Relaxed structures: P21/c Ca3WO6(10-1) on F-43m CdTe(110)

2 cells of Ca3WO6(10-1) on 3 of CdTe(110), with [101] along [1-1-2]; the film is strained by +0.3% and −2.7% in the plane and +1.3% along its normal. The learned potential PET-MAD placed the film on the substrate, for up to three pairs of terminations. DFT then relaxed up to 6 Å on each side of the interface, with the rest of the substrate held and the rest of the film rigid, and the same atoms of each slab alone.

The strained slab of P21/c Ca3WO6(10-1) alone (42 Ca, 84 O and 14 W atoms), relaxed in r2SCAN+rVV10:
140
Lattice="4.6152 6.5269 0 -9.2304 6.5269 0 0 0 32" pbc="T T F"
O -0.545 7.366 6.73
O -5.16 10.63 6.729
O 0.534 3.648 6.926
O -3.395 4.356 6.885
O -4.082 6.911 6.926
O -8.01 7.619 6.885
O 3.166 7.409 7.323
O -1.449 10.673 7.323
Ca 2.313 5.155 7.356
Ca -1.131 5.34 7.39
Ca -2.303 8.418 7.356
Ca -5.746 8.603 7.39
Ca 1.124 8.577 7.455
Ca -3.491 11.84 7.455
W -0.081 2.086 7.708
W -4.696 5.349 7.708
O -1.427 3.247 8.509
O -6.042 6.51 8.509
O 0.592 5.857 8.986
O -4.023 9.12 8.986
O 0.555 1.773 9.395
O -4.06 5.036 9.395
O -1.785 7.237 9.385
O -6.4 10.501 9.385
O 0.524 8.56 9.725
O -4.091 11.824 9.725
Ca -2.517 3.671 10.402
Ca 0.763 3.897 10.384
Ca -7.133 6.934 10.402
W -0.202 6.881 10.36
Ca -3.852 7.16 10.384
W -4.818 10.145 10.36
Ca 3.541 6.734 10.661
Ca -1.074 9.998 10.661
O -1.007 5.268 11.068
O -5.622 8.532 11.068
O 1.413 6.486 11.403
O -3.202 9.75 11.403
O -1.333 2.252 11.672
O -5.948 5.516 11.672
O -0.798 7.824 11.98
O -5.413 11.088 11.98
O -3.868 3.905 12.265
O -8.483 7.169 12.265
O 1.053 3.308 12.556
O -3.562 6.572 12.556
Ca 1.162 8.328 13.119
Ca -3.453 11.592 13.119
W -0.221 2.014 13.203
W -4.836 5.277 13.203
Ca 2.089 5.276 13.204
Ca -2.526 8.539 13.204
Ca -1.601 5.487 13.291
Ca -6.216 8.75 13.291
O 3.124 7.243 13.851
O -1.491 10.506 13.851
O -1.19 3.383 14.143
O -5.805 6.646 14.143
O 0.361 5.989 14.43
O -4.255 9.252 14.43
O 0.848 1.788 14.773
O -3.767 5.051 14.773
O 2.788 4.11 15.063
O -1.827 7.373 15.063
O 0.588 8.554 15.353
O -4.028 11.817 15.353
Ca 0.667 3.801 15.914
Ca -3.949 7.064 15.914
Ca -2.519 3.661 16.001
Ca -7.134 6.925 16.001
W -0.21 6.922 16
W -4.825 10.186 16
Ca 3.529 6.781 16.083
Ca -1.086 10.044 16.083
O -1.01 5.291 16.648
O -5.625 8.554 16.648
O 1.408 6.469 16.936
O -3.207 9.733 16.936
O -1.273 2.267 17.227
O -5.888 5.53 17.227
O -0.779 7.852 17.57
O -5.394 11.116 17.57
O -3.849 3.933 17.855
O -8.464 7.197 17.855
O 1.073 3.336 18.146
O -3.542 6.6 18.146
Ca 1.182 8.356 18.71
Ca -3.434 11.619 18.71
W -0.201 2.041 18.793
W -4.817 5.305 18.793
Ca 2.109 5.303 18.794
Ca -2.507 8.567 18.794
Ca -1.581 5.515 18.882
Ca -6.196 8.778 18.882
O 3.144 7.27 19.441
O -1.472 10.534 19.441
O -1.17 3.411 19.733
O -5.785 6.674 19.733
O 0.38 6.017 20.02
O -4.235 9.28 20.02
O 0.911 1.803 20.32
O -3.704 5.066 20.32
O 2.787 4.097 20.599
O -1.828 7.361 20.599
O 0.593 8.575 20.934
O -4.022 11.838 20.934
Ca 0.654 3.857 21.332
Ca -3.961 7.12 21.332
Ca -2.519 3.651 21.602
Ca 3.431 6.683 21.611
Ca -7.134 6.914 21.602
W -0.213 6.962 21.642
Ca -1.184 9.947 21.611
W -4.829 10.225 21.642
O -0.951 5.289 22.275
O -5.566 8.553 22.275
O -0.961 2.281 22.608
O -5.576 5.545 22.608
O 1.362 6.581 22.61
O -3.254 9.845 22.61
O -0.995 7.989 23.017
O -5.611 11.252 23.017
O -3.605 4.059 23.501
O -8.221 7.323 23.501
W -0.329 1.965 24.299
W -4.944 5.229 24.299
Ca -1.534 5.265 24.54
Ca -6.149 8.528 24.54
Ca 1.896 5.424 24.64
Ca 0.723 8.507 24.618
Ca -2.719 8.687 24.64
Ca -3.893 11.77 24.618
O 1.038 3.165 24.686
O -3.577 6.429 24.686
O -1.632 2.963 25.123
O -6.247 6.226 25.123
O 3.666 6.937 25.09
O -0.949 10.2 25.09
O 0.132 6.48 25.284
O -4.483 9.744 25.284

The interface (42 Ca, 30 Cd, 84 O, 30 Te and 14 W atoms), relaxed in r2SCAN+rVV10:
200
Lattice="4.6152 6.5269 0 -9.2304 6.5269 0 0 0 56" pbc="T T F"
Te -4.618 5.041 7.125
Te -0.002 5.041 7.125
Te -4.618 11.568 7.125
Cd -2.311 3.733 7.931
Cd 2.304 3.733 7.931
Cd -2.311 10.26 7.931
Cd -4.616 6.459 9.545
Cd -0.001 6.459 9.545
Cd -4.616 12.986 9.545
Te -6.926 8.105 9.673
Te -2.31 8.105 9.673
Te 2.305 8.106 9.673
Cd -2.308 3.264 11.935
Cd 2.308 3.264 11.935
Te -4.615 4.895 11.935
Te 0 4.895 11.935
Cd -2.308 9.79 11.935
Te -4.615 11.422 11.935
Cd 0 0 14.243
Te -2.308 1.632 14.243
Cd -4.615 6.527 14.243
Cd 0 6.527 14.243
Te -6.923 8.159 14.243
Te -2.308 8.159 14.243
Cd -2.308 3.264 16.551
Cd 2.308 3.264 16.551
Te -4.615 4.895 16.551
Te 0 4.895 16.551
Cd -2.308 9.79 16.551
Te -4.615 11.422 16.551
Cd 0 0 18.858
Te -2.308 1.632 18.858
Cd -4.615 6.527 18.858
Cd 0 6.527 18.858
Te -6.923 8.159 18.858
Te -2.308 8.159 18.858
Cd -2.308 3.264 21.166
Cd 2.308 3.263 21.166
Te -4.615 4.895 21.166
Te 0 4.895 21.166
Cd -2.308 9.79 21.166
Te -4.615 11.422 21.166
Cd 0 0 23.474
Te -2.308 1.632 23.474
Cd -4.615 6.527 23.474
Cd 0 6.527 23.474
Te -6.923 8.159 23.474
Te -2.308 8.159 23.474
Cd 2.383 3.725 25.401
Te -0.308 4.622 25.564
Te -4.31 11.501 25.748
Te -4.427 4.902 25.847
Cd -2.1 9.781 25.764
Cd -2.468 2.741 26.16
Cd 0.414 0.653 27.583
Cd -4.741 6.993 27.703
Te 2.2 7.015 27.819
Te -6.711 8.976 27.817
Cd -1.095 5.586 28.005
Te -2.087 8.321 28.343
O -2.688 4.229 29.125
O -7.933 6.353 29.549
O -5.098 6.006 29.681
O -0.528 2.476 29.828
O -0.338 5.058 30.056
Ca -4.079 10.221 30.515
W -1.701 3.67 30.565
Ca 0.48 7.013 30.576
Ca -0.545 0.456 30.743
Ca -4.819 3.954 30.657
O -5.424 8.333 30.686
Ca 1.405 3.572 30.804
W -6.513 6.713 30.757
Ca -3.369 7.051 31.017
O -2.962 2.334 31.127
O -6.964 4.927 31.311
O -5.765 11.198 31.629
O -2.804 4.957 31.678
O -7.736 7.868 31.656
O -1.22 7.481 31.908
O -0.643 3.5 32.236
O -5.452 6.505 32.427
O 1.287 5.917 32.47
O -3.297 9.037 32.466
O 3.641 7.006 32.943
O -0.725 9.996 32.922
Ca -0.827 5.47 33.33
Ca -5.418 8.625 33.311
W 2.867 5.327 33.403
Ca 1.863 8.421 33.448
W -1.722 8.487 33.447
Ca 0.506 2.045 33.546
Ca -4.02 5.245 33.571
Ca -2.535 11.564 33.585
O 2.084 3.633 33.865
O -2.596 6.881 34.106
O -4.757 11.27 34.279
O -0.162 7.897 34.41
O -2.886 3.779 34.737
O -7.487 7.085 34.727
O 2.271 6.128 35.029
O -2.344 9.392 35.029
O -0.799 2.209 35.314
O -5.414 5.473 35.314
O -0.492 4.876 35.605
O -5.108 8.139 35.605
Ca 4.232 6.632 36.168
Ca -0.384 9.895 36.168
W -1.767 3.581 36.251
Ca 1.469 3.791 36.34
W -6.382 6.844 36.251
Ca 0.543 6.843 36.253
Ca -3.146 7.054 36.34
Ca -4.072 10.106 36.253
O -3.037 2.283 36.899
O -7.652 5.546 36.899
O -2.735 4.95 37.192
O -7.351 8.213 37.192
O -1.185 7.556 37.479
O -5.8 10.82 37.479
O -0.698 3.355 37.822
O -5.313 6.619 37.822
O 1.242 5.677 38.112
O -3.373 8.94 38.112
O 3.657 6.858 38.402
O -0.958 10.121 38.402
Ca 0.551 1.965 39.05
Ca -4.064 5.228 39.05
W 2.86 5.226 39.049
Ca -0.879 5.368 38.963
W -1.756 8.489 39.049
Ca -5.494 8.632 38.963
Ca 1.983 8.348 39.132
Ca -2.632 11.612 39.132
O 2.06 3.594 39.697
O -2.556 6.858 39.697
O -0.137 8.037 39.984
O -4.753 11.3 39.984
O -2.818 3.834 40.276
O -7.434 7.097 40.276
O 2.291 6.156 40.619
O -2.324 9.419 40.619
O -0.779 2.237 40.904
O -5.394 5.5 40.904
O -0.473 4.904 41.195
O -5.088 8.167 41.195
W -1.747 3.609 41.842
Ca 4.251 6.66 41.758
W -6.362 6.872 41.842
Ca 0.563 6.871 41.843
Ca -0.364 9.923 41.758
Ca -4.052 10.134 41.843
Ca 1.489 3.818 41.931
Ca -3.127 7.082 41.931
O -3.017 2.311 42.489
O -7.633 5.574 42.489
O -2.716 4.978 42.782
O -7.331 8.241 42.782
O -1.165 7.584 43.069
O -5.78 10.848 43.069
O -0.653 3.376 43.369
O -5.268 6.639 43.369
O 1.251 5.716 43.794
O -3.364 8.979 43.794
O 3.651 6.847 44.058
O -0.964 10.11 44.058
Ca 0.566 1.93 44.541
Ca -4.049 5.194 44.541
W 2.865 5.195 44.648
W -1.75 8.458 44.648
Ca -2.588 1.92 44.745
Ca -7.203 5.183 44.745
Ca -0.911 5.263 44.681
Ca -5.527 8.527 44.681
O 2.038 3.569 45.212
O -2.577 6.832 45.212
O -0.096 7.954 45.546
O -4.712 11.217 45.546
O -2.796 3.897 45.823
O -7.411 7.16 45.823
O -0.713 2.35 46.367
O -5.329 5.614 46.367
O 2.406 5.98 46.4
O -2.21 9.244 46.4
O -0.528 5 46.919
O -5.144 8.263 46.919
Ca -0.162 0.325 47.135
Ca -4.777 3.588 47.135
Ca 1.206 3.448 47.314
Ca -3.409 6.712 47.314
Ca 0.619 6.828 47.316
Ca -3.996 10.091 47.316
W -1.787 3.569 47.634
W -6.402 6.832 47.634
O -3.043 2.192 47.946
O -7.659 5.455 47.946
O -2.922 4.806 48.329
O -7.538 8.069 48.329
O -0.565 3.26 48.88
O -5.18 6.523 48.88

The strained slab of P21/c Ca3WO6(10-1) alone (42 Ca, 84 O and 14 W atoms), relaxed in r2SCAN+rVV10:
140
Lattice="4.6152 6.5269 0 -9.2304 6.5269 0 0 0 33.6" pbc="T T F"
O -2.931 3.892 6.963
O -7.546 7.156 6.963
O -0.561 2.398 7.537
O -5.176 5.661 7.537
O -0.479 5.02 7.936
O -5.094 8.283 7.936
W -1.714 3.624 8.222
W -6.33 6.888 8.222
Ca -0.084 0.478 8.526
Ca -4.699 3.741 8.526
Ca 0.506 6.902 8.527
Ca -4.109 10.166 8.527
Ca 1.27 3.616 8.725
Ca -3.345 6.88 8.725
O -2.968 2.193 8.942
O -7.583 5.457 8.942
O -2.805 4.845 9.476
O -1.284 7.733 9.453
O -7.42 8.108 9.476
O -5.899 10.997 9.453
O -0.715 3.298 10.041
O -5.33 6.561 10.041
O 1.214 5.769 10.296
O -3.402 9.033 10.296
O 3.697 6.885 10.638
O -0.918 10.149 10.638
Ca -0.918 5.281 11.095
Ca -5.533 8.545 11.095
Ca -2.585 1.929 11.175
Ca -7.2 5.192 11.175
W 2.867 5.266 11.203
W -1.748 8.529 11.203
Ca 0.545 2.004 11.308
Ca -4.07 5.267 11.308
O 2.076 3.614 11.789
O -2.539 6.877 11.789
O -0.136 8.001 12.06
O -4.751 11.264 12.06
O -2.853 3.822 12.477
O -7.468 7.086 12.477
O 2.279 6.136 12.781
O -2.336 9.399 12.781
O -0.791 2.217 13.067
O -5.406 5.48 13.067
O -0.485 4.883 13.358
O -5.1 8.147 13.358
Ca 4.24 6.64 13.921
Ca -0.376 9.903 13.921
W -1.759 3.589 14.004
W -6.374 6.852 14.004
Ca 0.551 6.851 14.006
Ca -4.064 10.114 14.006
Ca 1.477 3.798 14.093
Ca -3.138 7.062 14.093
O -3.029 2.291 14.652
O -7.644 5.554 14.652
O -2.727 4.958 14.944
O -7.343 8.221 14.944
O -1.177 7.564 15.232
O -5.792 10.827 15.232
O -0.69 3.363 15.575
O -5.305 6.626 15.575
O 1.25 5.685 15.864
O -3.365 8.948 15.864
O 3.665 6.865 16.155
O -0.95 10.129 16.155
Ca -0.871 5.376 16.716
Ca -5.486 8.639 16.716
Ca 0.559 1.973 16.803
Ca -4.056 5.236 16.803
W 2.868 5.234 16.802
W -1.748 8.497 16.802
Ca 1.991 8.356 16.885
Ca -2.624 11.619 16.885
O 2.068 3.602 17.45
O -2.548 6.866 17.45
O -0.13 8.044 17.737
O -4.745 11.308 17.737
O -2.811 3.842 18.028
O -7.426 7.105 18.028
O 2.299 6.164 18.371
O -2.316 9.427 18.371
O -0.771 2.245 18.657
O -5.386 5.508 18.657
O -0.465 4.911 18.948
O -5.08 8.175 18.948
Ca 4.259 6.668 19.511
Ca -0.356 9.931 19.511
W -1.739 3.616 19.594
W -6.354 6.88 19.594
Ca 0.571 6.878 19.596
Ca -4.044 10.142 19.596
Ca 1.497 3.826 19.683
Ca -3.119 7.09 19.683
O -3.009 2.318 20.242
O -7.625 5.582 20.242
O -2.708 4.986 20.535
O -7.323 8.249 20.535
O -1.157 7.592 20.822
O -5.773 10.855 20.822
O -0.645 3.383 21.122
O -5.26 6.647 21.122
O 1.259 5.724 21.546
O -3.356 8.987 21.546
O 3.659 6.854 21.811
O -0.956 10.118 21.811
Ca 0.574 1.938 22.294
Ca -4.041 5.202 22.294
W 2.873 5.202 22.401
Ca -0.904 5.271 22.433
Ca -5.519 8.534 22.433
W -1.742 8.466 22.401
Ca -2.58 1.927 22.498
Ca -7.195 5.191 22.498
O 2.046 3.576 22.964
O -2.569 6.84 22.964
O -0.088 7.961 23.299
O -4.704 11.225 23.299
O -2.788 3.904 23.576
O -7.403 7.168 23.576
O -0.705 2.358 24.119
O -5.321 5.622 24.119
O 2.414 5.988 24.153
O -2.202 9.251 24.153
O -0.52 5.007 24.672
O -5.136 8.271 24.672
Ca -0.154 0.333 24.888
Ca -4.77 3.596 24.888
Ca 1.214 3.456 25.067
Ca -3.401 6.719 25.067
Ca 0.627 6.836 25.068
Ca -3.988 10.099 25.068
W -1.779 3.577 25.387
W -6.394 6.84 25.387
O -3.036 2.2 25.699
O -7.651 5.463 25.699
O -2.914 4.814 26.082
O -7.53 8.077 26.082
O -0.557 3.268 26.632
O -5.173 6.531 26.632
